Relaxed structures from a DFT study of interstitial F in HfZrO4 (P-1)

They can include metastable forms and reference structures, such as a clean host or a free molecule. Learned potentials proposed many of the starting structures, and made any amorphous part.

A periodic cell (FHf12O48Zr12, charge -1), relaxed in r2SCAN:
73
Lattice="-6.0065 5.1987 -5.2178 -6.0416 -5.2094 -5.2139 -3.3502 0.0228 10.493" pbc="T T T"
O -8.576 -0.951 -7.042
Zr -10.267 0.193 -6.727
Hf -7.431 -2.457 -6.326
Hf -7.349 2.793 -6.317
O -9.087 1.711 -6.017
O -10.931 -1.305 -5.323
O -6.262 -3.979 -5.076
O -11.392 1.267 -5.076
O -6.391 1.31 -5.13
O -8.168 -1.714 -4.403
O -8.145 3.498 -4.437
Hf -9.817 2.374 -4.113
Hf -9.827 -2.846 -4.05
Zr -12.058 -0.225 -3.684
Zr -6.888 -0.248 -3.732
O -8.618 0.893 -3.396
O -10.467 -1.351 -2.69
O -5.341 -1.404 -2.72
O -5.331 3.781 -2.741
O -5.841 -3.885 -2.466
O -5.781 1.293 -2.488
O -10.938 1.355 -2.462
O -7.642 -0.904 -1.792
O -2.574 -0.92 -1.827
O -12.741 -0.819 -1.77
O -7.628 4.285 -1.763
Zr -9.35 0.218 -1.495
Zr -4.229 0.249 -1.464
Zr -14.491 0.212 -1.448
Hf -6.47 -2.397 -1.069
Hf -6.446 2.793 -1.071
O -8.156 1.713 -0.753
O -8.188 -3.482 -0.748
O -2.988 1.602 -0.584
O -10.017 -1.279 -0.086
O -4.918 -1.284 -0.091
O -10.483 1.268 0.149
O -5.376 1.277 0.159
O -12.376 -1.684 0.785
O -7.23 -1.742 0.835
O -7.206 3.451 0.839
Hf -8.95 -2.821 1.138
Hf -8.933 2.382 1.143
Zr -0.886 -0.263 1.525
Zr -11.155 -0.228 1.553
Zr -6.046 -0.231 1.56
O -7.759 -4.323 1.822
O -7.77 0.857 1.844
O -12.902 0.859 1.853
O -2.587 0.895 1.9
O -9.595 -1.351 2.517
O -4.445 -1.357 2.523
O -9.592 3.873 2.53
O -10.007 -3.855 2.802
O -4.932 1.349 2.773
O -10.075 1.358 2.767
O -6.746 -0.88 3.489
Zr -8.48 0.213 3.811
Zr -3.344 0.218 3.757
Hf -5.566 2.85 4.144
Hf -5.566 -2.394 4.188
O -7.354 1.919 4.313
O -7.297 -3.455 4.467
O -9.268 -1.383 5.092
O -4.001 -1.278 5.142
O -9.141 3.923 5.147
O -4.499 1.293 5.386
F -7.73 0.177 5.865
O -6.262 -1.825 6.116
Hf -7.965 2.312 6.325
Hf -8.053 -2.827 6.364
Zr -5.199 -0.188 6.816
O -6.55 1.306 7.433

A periodic cell (FHf12O48Zr12, charge +1), relaxed in r2SCAN:
73
Lattice="-6.0065 5.1987 -5.2178 -6.0416 -5.2094 -5.2139 -3.3502 0.0228 10.493" pbc="T T T"
O -8.526 -0.882 -6.952
Zr -10.253 0.223 -6.664
Hf -7.339 -2.389 -6.253
Hf -7.352 2.779 -6.238
O -9.07 1.736 -5.94
O -10.892 -1.263 -5.249
O -6.153 -3.927 -5.083
O -6.231 1.269 -5.051
O -11.403 1.29 -5.007
O -8.076 -1.743 -4.357
O -8.069 3.466 -4.335
Hf -9.81 -2.806 -4.06
Hf -4.704 -2.774 -4
Hf -9.79 2.4 -4.047
Zr -12.007 -0.217 -3.629
Zr -6.904 -0.208 -3.647
O -8.621 0.881 -3.364
O -5.292 3.863 -2.67
O -10.467 -1.332 -2.645
O -5.301 -1.339 -2.643
O -5.827 -3.821 -2.426
O -10.88 1.389 -2.384
O -5.793 1.367 -2.428
O -7.614 -0.853 -1.752
O -2.492 -0.882 -1.744
O -12.787 -0.813 -1.719
O -7.579 4.365 -1.696
Zr -14.585 0.116 -1.483
Zr -9.329 0.237 -1.434
Zr -4.208 0.238 -1.442
Hf -6.45 -2.343 -1.007
Hf -6.427 2.82 -1.01
O -8.187 -3.382 -0.748
O -3 1.738 -0.735
O -8.154 1.76 -0.72
O -10.03 -1.253 -0.025
O -4.865 -1.272 -0.023
O -10.465 1.312 0.224
O -5.325 1.284 0.182
O -7.252 -1.617 0.808
O -12.357 -1.697 0.887
O -7.109 3.381 0.919
Hf -8.974 -2.725 1.121
Hf -8.871 2.371 1.197
O -8.113 -4.796 1.502
Zr -11.161 -0.186 1.63
Zr -5.996 -0.209 1.599
Zr -0.866 -0.208 1.58
O -12.867 0.934 1.931
O -7.726 0.874 1.907
O -2.585 0.9 1.861
O -7.482 -3.717 2.305
O -9.579 -1.337 2.593
O -4.389 -1.321 2.597
O -9.574 3.814 2.631
O -10.079 -3.842 2.812
O -10.038 1.35 2.841
O -4.904 1.384 2.797
O -6.736 -0.942 3.504
Zr -8.45 0.222 3.809
Zr -3.298 0.284 3.781
Hf -5.428 -2.314 4.231
Hf -5.567 2.84 4.208
O -7.27 1.761 4.502
F -7.151 -3.525 4.645
O -9.091 -1.282 5.216
O -3.951 -1.231 5.209
O -9.12 3.936 5.206
O -4.493 1.331 5.395
O -6.31 -1.719 6.094
Hf -8.018 2.416 6.414
Zr -5.138 -0.184 6.828
O -6.846 0.907 7.115

A periodic cell (FHf12O48Zr12, atomic moments summing to 0.9 μB), relaxed in r2SCAN:
73
Lattice="-6.0065 5.1987 -5.2178 -6.0416 -5.2094 -5.2139 -3.3502 0.0228 10.493" pbc="T T T"
O -8.609 -0.902 -7.058
Zr -10.332 0.186 -6.655
Hf -7.387 -2.398 -6.323
Hf -7.334 2.81 -6.315
O -9.013 1.651 -5.953
O -10.957 -1.303 -5.288
O -6.356 -3.891 -5.128
O -11.395 1.266 -5.082
O -6.246 1.267 -5.097
O -8.15 -1.717 -4.432
O -8.125 3.468 -4.408
Hf -9.841 -2.823 -4.117
Hf -9.833 2.398 -4.095
Zr -12.081 -0.232 -3.657
Zr -6.936 -0.22 -3.706
O -8.662 0.883 -3.401
O -10.469 -1.354 -2.694
O -5.364 -1.389 -2.747
O -5.306 3.838 -2.711
O -5.808 -3.892 -2.505
O -5.834 1.348 -2.483
O -10.971 1.368 -2.468
O -7.648 -0.872 -1.77
O -2.529 -0.911 -1.815
O -7.613 4.331 -1.779
O -12.749 -0.84 -1.714
Zr -9.395 0.222 -1.484
Zr -4.243 0.207 -1.523
Zr -14.474 0.254 -1.413
Hf -6.483 -2.39 -1.083
Hf -6.478 2.798 -1.066
O -8.193 -3.459 -0.78
O -8.211 1.75 -0.784
O -3.068 1.735 -0.816
O -10.023 -1.261 -0.075
O -4.905 -1.297 -0.12
O -5.375 1.273 0.124
O -10.565 1.296 0.16
F -13.479 0.308 0.722
O -7.212 -1.759 0.842
O -7.215 3.445 0.847
O -12.266 -1.851 0.911
Hf -8.95 -2.811 1.132
Hf -8.952 2.396 1.124
Zr -6.044 -0.201 1.524
Zr -0.889 -0.219 1.498
Zr -11.199 -0.217 1.578
O -7.804 -4.359 1.817
O -7.773 0.871 1.794
O -2.615 0.886 1.805
O -12.599 1.376 2.333
O -9.616 -1.318 2.525
O -4.439 -1.344 2.508
O -9.565 3.864 2.537
O -4.922 1.373 2.743
O -10.091 -3.831 2.766
O -10.02 1.368 2.783
O -6.701 -0.761 3.454
Zr -3.339 0.231 3.722
Zr -8.467 0.244 3.75
Hf -5.595 -2.338 4.131
Hf -5.549 2.816 4.179
O -7.416 -3.216 4.263
O -7.301 1.795 4.438
O -4.003 -1.264 5.135
O -9.178 3.912 5.142
O -9.166 -1.252 5.151
O -4.462 1.284 5.355
O -6.356 -1.681 6.004
Hf -8.054 -2.776 6.291
Hf -8.025 2.398 6.36
Zr -5.13 -0.204 6.772
O -6.894 0.856 7.049

A periodic cell (FHf12O48Zr12, charge +1), relaxed in r2SCAN:
73
Lattice="-6.0065 5.1987 -5.2178 -6.0416 -5.2094 -5.2139 -3.3502 0.0228 10.493" pbc="T T T"
O -8.526 -0.818 -6.969
Zr -10.344 0.127 -6.812
Hf -7.355 -2.405 -6.324
F -9.136 1.908 -6.293
O -10.926 -1.301 -5.341
O -6.264 -3.941 -5.154
O -11.352 1.299 -5.184
O -6.279 1.294 -5.132
O -8.135 3.468 -4.554
O -8.027 -1.87 -4.392
O -8.945 0.537 -4.178
Hf -9.882 2.486 -4.158
Hf -9.816 -2.82 -4.129
Zr -12.013 -0.212 -3.703
Zr -6.917 -0.234 -3.734
O -8.385 1.328 -3.059
O -10.456 -1.37 -2.705
O -5.344 -1.364 -2.744
O -5.312 3.856 -2.74
O -5.878 -3.861 -2.542
O -10.915 1.353 -2.504
O -5.77 1.355 -2.499
O -7.69 -0.873 -1.853
O -12.743 -0.856 -1.777
O -2.464 -0.853 -1.839
O -7.638 4.276 -1.84
Zr -4.212 0.225 -1.54
Zr -14.464 0.258 -1.509
Zr -9.412 0.213 -1.448
Hf -6.497 -2.379 -1.126
Hf -6.463 2.786 -1.072
O -3.051 1.765 -0.85
O -8.19 -3.471 -0.812
O -8.143 1.685 -0.716
O -10.036 -1.276 -0.078
O -4.896 -1.281 -0.131
O -10.501 1.28 0.139
O -5.351 1.275 0.119
O -7.228 -1.707 0.773
O -7.2 3.493 0.807
O -12.344 -1.743 0.857
Hf -8.937 -2.802 1.102
Hf -8.913 2.402 1.107
Zr -6.048 -0.191 1.522
Zr -0.926 -0.226 1.47
Zr -11.169 -0.208 1.558
O -7.724 -4.285 1.803
O -2.653 0.828 1.76
O -12.92 0.86 1.815
O -7.753 0.902 1.837
O -4.466 -1.354 2.492
O -9.583 -1.334 2.527
O -9.512 3.883 2.516
O -10.057 -3.827 2.734
O -10.069 1.395 2.747
O -4.926 1.357 2.738
O -6.751 -0.86 3.448
Zr -8.482 0.235 3.734
Zr -3.34 0.223 3.706
Hf -5.561 2.817 4.148
Hf -10.581 2.906 4.113
Hf -5.584 -2.369 4.153
O -7.29 -3.435 4.438
O -7.293 1.764 4.441
O -3.999 -1.274 5.11
O -9.129 -1.249 5.143
O -9.098 3.951 5.13
O -4.461 1.294 5.343
O -6.318 -1.739 6.054
Hf -8.061 -2.8 6.331
Hf -8.018 2.391 6.338
Zr -5.128 -0.198 6.739
O -6.857 0.875 7.017

A periodic cell (FHf12O48Zr12, atomic moments summing to 0.9 μB), relaxed in r2SCAN:
73
Lattice="-6.0065 5.1987 -5.2178 -6.0416 -5.2094 -5.2139 -3.3502 0.0228 10.493" pbc="T T T"
O -8.498 -0.836 -6.997
Zr -10.266 0.201 -6.74
Hf -7.374 2.833 -6.368
Hf -7.359 -2.38 -6.306
O -9.081 1.759 -6.051
O -10.924 -1.276 -5.313
O -6.221 -3.903 -5.097
O -11.377 1.276 -5.093
O -6.243 1.279 -5.114
O -8.085 -1.753 -4.377
O -8.054 3.415 -4.395
Hf -9.806 -2.802 -4.107
Hf -9.778 2.369 -4.137
Zr -12.037 -0.228 -3.678
Zr -6.88 -0.224 -3.702
O -8.626 0.849 -3.425
O -10.448 -1.365 -2.697
O -5.256 -1.348 -2.73
O -5.318 3.836 -2.717
O -5.836 -3.836 -2.489
O -10.911 1.332 -2.495
O -5.812 1.357 -2.486
O -7.596 -0.876 -1.778
O -7.612 4.328 -1.785
O -12.744 -0.886 -1.748
O -2.348 -0.605 -1.574
Zr -9.331 0.201 -1.495
Zr -4.201 0.255 -1.472
Zr -14.468 0.226 -1.448
Hf -6.435 -2.39 -1.073
Hf -6.448 2.817 -1.073
O -8.172 -3.46 -0.784
O -8.172 1.742 -0.783
O -3.08 1.852 -0.805
O -10.014 -1.279 -0.084
O -4.869 -1.27 -0.1
O -10.498 1.287 0.142
O -5.354 1.288 0.138
O -7.196 -1.724 0.82
O -7.203 3.478 0.822
O -12.317 -1.773 0.865
Hf -8.912 -2.8 1.126
Hf -8.913 2.394 1.133
Zr -5.999 -0.205 1.515
Zr -0.881 -0.225 1.497
Zr -11.163 -0.216 1.551
O -12.979 0.75 1.78
O -7.709 0.895 1.828
O -2.625 0.857 1.789
O -7.73 -4.294 1.856
O -4.422 -1.362 2.512
O -9.572 -1.347 2.524
O -9.482 3.888 2.547
O -10.044 -3.82 2.773
O -9.989 1.344 2.776
O -4.914 1.34 2.773
O -6.794 -0.962 3.389
Zr -3.319 0.225 3.741
Zr -8.478 0.237 3.751
Hf -5.498 -2.406 4.089
Hf -5.546 2.81 4.178
O -7.207 -3.48 4.503
O -7.251 1.717 4.474
O -9.164 -1.262 5.145
O -4.032 -1.303 5.161
O -9.1 3.938 5.155
O -4.433 1.267 5.393
O -6.587 -1.271 5.588
Hf -7.996 -2.802 6.339
Hf -8.032 2.404 6.355
Zr -5.113 -0.172 6.848
O -6.83 0.923 7.119
F -5.811 -2.29 7.286

A periodic cell (FHf12O48Zr12, atomic moments summing to 0.9 μB), relaxed in r2SCAN:
73
Lattice="-6.0065 5.1987 -5.2178 -6.0416 -5.2094 -5.2139 -3.3502 0.0228 10.493" pbc="T T T"
O -8.537 -0.908 -7.013
Zr -10.256 0.181 -6.71
Hf -7.378 -2.428 -6.308
Hf -7.329 2.775 -6.315
O -9.068 1.706 -6.021
O -10.963 -1.348 -5.288
O -6.287 -3.959 -5.094
O -11.368 1.221 -5.053
O -6.271 1.24 -5.11
O -8.137 -1.767 -4.409
O -8.093 3.442 -4.427
Hf -9.848 -2.852 -4.101
Hf -9.809 2.369 -4.11
Zr -6.927 -0.265 -3.693
Zr -12.047 -0.214 -3.6
O -8.627 0.874 -3.374
O -10.435 -1.364 -2.685
O -5.344 -1.4 -2.713
O -5.316 3.798 -2.72
O -5.846 -3.906 -2.455
O -10.943 1.341 -2.464
O -5.806 1.3 -2.511
O -7.692 4.197 -1.862
O -7.641 -0.922 -1.761
O -2.49 -0.91 -1.795
O -12.621 -0.628 -1.508
Zr -9.357 0.199 -1.457
Zr -4.224 0.165 -1.514
Zr -14.483 0.226 -1.426
Hf -6.481 -2.437 -1.052
Hf -6.389 2.764 -1.141
O -8.182 -3.533 -0.755
O -3.064 1.709 -0.804
O -8.1 1.688 -0.723
O -10.025 -1.312 -0.075
O -4.907 -1.313 -0.102
O -5.39 1.253 0.126
O -10.466 1.28 0.159
O -7.483 3.941 0.31
O -12.325 -1.821 0.882
O -7.206 -1.818 0.851
Hf -8.963 -2.848 1.129
Hf -8.87 2.38 1.112
Zr -11.164 -0.246 1.54
Zr -6.057 -0.249 1.533
Zr -0.889 -0.242 1.501
O -7.881 0.704 1.757
O -12.916 0.827 1.828
O -2.606 0.858 1.81
O -7.756 -4.328 1.9
F -6.822 2.885 2.046
O -9.597 -1.387 2.545
O -4.462 -1.377 2.505
O -9.509 3.847 2.526
O -10.095 -3.864 2.777
O -4.893 1.31 2.759
O -10.077 1.36 2.761
O -6.738 -0.846 3.484
Zr -8.508 0.191 3.734
Zr -3.368 0.195 3.734
Hf -5.607 2.82 4.122
Hf -5.601 -2.397 4.171
O -7.319 1.746 4.431
O -7.368 -3.366 4.46
O -4.063 -1.305 5.129
O -9.164 -1.289 5.165
O -9.112 3.913 5.159
O -4.483 1.262 5.361
O -6.325 -1.772 6.105
Hf -8.018 2.353 6.34
Hf -8.05 -2.815 6.374
Zr -5.119 -0.237 6.775
O -6.873 0.827 7.049

A periodic cell (FHf12O48Zr12, charge -1), relaxed in r2SCAN:
73
Lattice="-6.0065 5.1987 -5.2178 -6.0416 -5.2094 -5.2139 -3.3502 0.0228 10.493" pbc="T T T"
O -8.592 -0.907 -7.027
Zr -10.25 0.249 -6.67
Hf -7.377 -2.398 -6.3
Hf -7.422 2.759 -6.32
O -9.025 1.62 -5.802
O -10.943 -1.273 -5.284
O -6.467 -3.863 -5.124
O -6.245 1.226 -5.059
O -11.402 1.286 -5.038
O -8.172 -1.686 -4.419
O -8.144 3.499 -4.39
Hf -9.838 -2.818 -4.094
Hf -9.81 2.374 -4.038
Zr -6.915 -0.256 -3.672
Zr -12.071 -0.22 -3.634
O -8.619 0.9 -3.304
O -5.353 -1.409 -2.715
O -10.478 -1.349 -2.668
O -5.324 3.799 -2.688
O -5.798 -3.897 -2.465
O -5.834 1.326 -2.45
O -10.959 1.355 -2.421
O -2.556 -0.927 -1.809
O -7.622 4.316 -1.782
O -12.788 -0.874 -1.704
O -7.651 -0.91 -1.743
Zr -4.25 0.213 -1.492
Zr -14.528 0.212 -1.386
Zr -9.367 0.225 -1.441
Hf -6.452 2.821 -1.054
Hf -6.463 -2.401 -1.047
O -3.083 1.743 -0.791
O -8.174 -3.481 -0.733
O -8.17 1.737 -0.734
O -4.907 -1.285 -0.087
O -10.026 -1.27 -0.05
O -10.512 1.3 0.188
O -5.373 1.284 0.16
F -13.95 0.184 0.731
O -12.313 -1.774 0.905
O -7.225 -1.739 0.859
O -7.216 3.482 0.85
Hf -8.947 -2.815 1.16
Hf -8.926 2.399 1.152
Zr -0.845 -0.228 1.493
Zr -11.19 -0.183 1.622
Zr -6.034 -0.21 1.553
O -7.741 0.895 1.843
O -2.595 0.909 1.834
O -7.79 -4.332 1.873
O -12.582 1.273 2.187
O -4.444 -1.338 2.546
O -9.585 3.867 2.527
O -9.597 -1.326 2.557
O -10.098 -3.834 2.78
O -9.989 1.359 2.82
O -4.918 1.372 2.773
O -6.727 -0.823 3.463
Zr -3.325 0.235 3.731
Zr -8.466 0.228 3.793
Hf -5.585 -2.35 4.173
Hf -5.551 2.829 4.205
O -7.357 -3.323 4.369
O -7.27 1.75 4.49
O -3.999 -1.26 5.146
O -9.255 3.801 5.092
O -9.155 -1.279 5.17
O -4.464 1.291 5.383
O -6.362 -1.667 6.025
Hf -8.005 -2.877 6.346
Hf -8.041 2.389 6.378
Zr -5.138 -0.21 6.781
O -6.879 0.888 7.087

A periodic cell (FHf12O48Zr12, charge -1), relaxed in r2SCAN:
73
Lattice="-6.0065 5.1987 -5.2178 -6.0416 -5.2094 -5.2139 -3.3502 0.0228 10.493" pbc="T T T"
O -8.369 -0.629 -6.783
Zr -10.207 0.244 -6.692
Hf -7.356 -2.414 -6.357
Hf -7.318 2.803 -6.324
O -9.085 1.837 -6.018
O -10.88 -1.296 -5.332
O -6.23 -3.936 -5.095
O -11.353 1.285 -5.093
O -6.192 1.293 -5.102
O -8.058 -1.794 -4.393
O -8.061 3.451 -4.388
Hf -9.788 -2.839 -4.119
Hf -9.777 2.394 -4.107
Zr -12.019 -0.249 -3.734
Zr -6.884 -0.236 -3.722
O -8.625 0.851 -3.436
O -10.416 -1.359 -2.711
O -5.314 -1.377 -2.715
O -5.245 3.848 -2.732
O -5.82 -3.852 -2.483
O -10.915 1.341 -2.455
O -5.8 1.349 -2.49
O -12.798 -0.997 -1.968
O -7.615 -0.886 -1.789
O -2.464 -0.853 -1.79
O -7.584 4.319 -1.793
Zr -14.413 0.181 -1.46
Zr -9.344 0.204 -1.485
Zr -4.224 0.205 -1.527
Hf -6.448 -2.391 -1.072
Hf -6.418 2.805 -1.097
O -8.163 -3.473 -0.774
O -8.148 1.719 -0.801
O -3.025 1.719 -0.795
O -10.034 -1.324 -0.064
O -4.881 -1.271 -0.1
O -5.342 1.278 0.128
O -10.456 1.229 0.175
O -12.588 -1.354 0.48
O -7.203 -1.725 0.817
O -7.195 3.47 0.751
Hf -8.915 -2.827 1.149
Hf -8.902 2.366 1.116
Zr -5.997 -0.224 1.544
Zr -0.846 -0.228 1.511
Zr -11.194 -0.298 1.608
O -7.682 -4.297 1.813
O -7.692 0.905 1.843
O -2.589 0.859 1.804
O -12.846 0.912 1.904
F -11.642 -2.415 2.237
O -4.407 -1.356 2.515
O -9.536 3.828 2.511
O -9.449 -1.327 2.551
O -4.884 1.355 2.741
O -9.919 -3.924 2.812
O -10.014 1.365 2.772
O -6.706 -0.891 3.466
Zr -3.311 0.222 3.727
Zr -8.455 0.22 3.754
Hf -5.537 2.858 4.12
Hf -5.542 -2.401 4.174
O -7.235 -3.504 4.484
O -7.195 1.713 4.475
O -3.976 -1.289 5.124
O -9.145 3.929 5.131
O -9.096 -1.274 5.16
O -4.444 1.273 5.379
O -6.278 -1.768 6.075
Hf -7.929 2.428 6.319
Hf -8.03 -2.812 6.364
Zr -5.109 -0.22 6.773
O -6.926 0.765 6.995

A periodic cell (FHf24O96Zr24, charge -1), relaxed in r2SCAN:
145
Lattice="4.2063 -10.4216 -5.2528 -4.2767 -10.3946 5.2606 -6.9153 -0.0147 -10.4522" pbc="T T T"
Zr -3.617 -10.652 -14.195
O -2.513 -9.073 -12.981
O -4.296 -11.228 -12.273
O -4.306 -6.101 -12.278
Zr -0.937 -10.208 -11.998
Hf -3.17 -12.783 -11.59
Hf -3.142 -7.606 -11.564
O -4.957 -13.705 -11.421
O -4.872 -8.673 -11.269
O -6.738 -11.688 -10.565
O -1.583 -11.7 -10.591
O -6.71 -6.499 -10.565
O -6.687 -1.311 -10.579
O -2.059 -9.143 -10.356
O -2.105 -14.339 -10.345
F -5.298 -15.452 -9.876
O -3.938 -12.102 -9.727
O -3.902 -6.956 -9.658
Hf -5.654 -18.445 -9.366
Hf -5.563 -13.32 -9.4
Hf -5.618 -8.036 -9.365
Hf -0.492 -8.034 -9.384
Hf -5.6 -2.838 -9.377
Zr -7.839 -15.858 -8.959
Zr -2.728 -10.653 -8.958
Zr -2.809 -15.816 -8.914
Zr -7.837 -10.663 -8.929
Zr -2.708 -5.45 -8.939
Zr -7.843 -5.44 -8.92
O -4.446 -9.54 -8.65
O 0.676 -9.547 -8.675
O -4.434 -4.345 -8.657
O -4.152 -14.328 -8.284
O -6.268 -11.82 -7.963
O -1.15 -11.777 -7.984
O -6.251 -6.579 -7.952
O -1.127 -6.58 -7.961
O -6.231 -1.372 -7.967
O -6.279 -16.997 -7.943
O -6.729 -14.313 -7.726
O -1.568 -14.271 -7.704
O -6.752 -9.075 -7.709
O -1.633 -9.07 -7.732
O -6.739 -3.859 -7.721
O -3.51 -16.524 -7.042
O -8.568 -11.299 -7.001
O -3.462 -11.339 -7.038
O 1.679 -11.31 -7.042
O -8.544 -6.089 -6.985
O -3.436 -6.097 -7.023
Zr -0.063 -10.22 -6.756
Zr -5.17 -15.345 -6.692
Zr -5.175 -10.216 -6.743
Zr -5.171 -4.993 -6.732
Hf -2.305 -18.004 -6.322
Hf -7.395 -12.814 -6.313
Hf -2.3 -12.837 -6.311
Hf -7.379 -7.61 -6.288
Hf -2.27 -7.613 -6.314
O -4.014 -19.092 -6.022
O -9.113 -13.889 -6.014
O -9.11 -8.671 -6.014
O -3.986 -8.69 -6.026
O 1.123 -8.709 -6.04
O -3.969 -3.482 -6.022
O -3.927 -13.971 -5.825
O -0.73 -16.911 -5.353
O -0.726 -11.722 -5.357
O -5.858 -16.89 -5.313
O -5.832 -11.712 -5.326
O -5.819 -6.481 -5.336
O -0.704 -6.506 -5.342
O -1.173 -14.353 -5.096
O -6.318 -14.327 -5.081
O -6.291 -9.156 -5.101
O -1.19 -9.151 -5.115
O -1.156 -3.938 -5.106
O -3.057 -17.342 -4.424
O -8.153 -12.159 -4.407
O 2.111 -12.172 -4.429
O -3.042 -12.133 -4.403
O -3.023 -6.952 -4.417
O 2.091 -6.958 -4.435
O -3.002 -1.749 -4.414
O -8.063 -7.05 -4.347
Hf 0.39 -13.252 -4.125
Hf -4.744 -13.235 -4.068
Hf -4.749 -8.013 -4.127
Hf 0.394 -8.035 -4.144
Hf -4.718 -2.831 -4.122
Zr -1.843 -15.838 -3.689
Zr -6.969 -10.64 -3.69
Zr -1.843 -10.638 -3.701
Zr -1.812 -5.441 -3.705
O 1.558 -9.549 -3.455
O 1.548 -14.777 -3.436
O -8.71 -9.562 -3.413
O -3.572 -9.522 -3.415
O -3.524 -4.333 -3.425
O -3.565 -14.73 -3.347
O -0.274 -16.98 -2.74
O -5.392 -11.754 -2.69
O -0.249 -11.769 -2.736
O -0.228 -6.572 -2.726
O -5.398 -6.533 -2.724
O -0.774 -19.48 -2.502
O -5.894 -14.258 -2.456
O -0.751 -14.268 -2.492
O -0.736 -9.058 -2.49
O -5.876 -9.04 -2.477
O -0.711 -3.859 -2.494
O -2.589 -16.51 -1.782
O -7.693 -11.288 -1.766
O -2.565 -11.272 -1.785
O -2.533 -6.095 -1.79
Zr -4.3 -15.391 -1.475
Zr 0.847 -15.403 -1.458
Zr -4.286 -10.18 -1.498
Zr 0.857 -10.191 -1.517
Zr -4.253 -4.986 -1.492
Zr 0.881 -4.995 -1.536
Hf -1.441 -18.033 -1.097
Hf -1.38 -12.801 -1.08
Hf -1.36 -7.6 -1.076
Hf -1.347 -2.398 -1.082
Hf -6.526 -12.793 -1.044
O -3.129 -13.853 -0.787
O -3.089 -8.664 -0.789
O -3.057 -3.477 -0.779
O 0.064 -16.991 -0.158
O -4.96 -11.681 -0.082
O -0.311 -19.569 0.111
O -0.415 -14.284 0.097
O -5.417 -9.122 0.139
O -0.273 -9.125 0.125
O -0.25 -3.934 0.115
O -2.157 -12.124 0.818
O -2.115 -6.948 0.824
Hf -3.849 -13.226 1.115
Hf -3.837 -8.02 1.111
Zr -6.078 -10.627 1.552
O -2.676 -14.738 1.811
O -2.663 -9.529 1.816
O -4.495 -11.761 2.527
Zr -3.384 -10.181 3.728
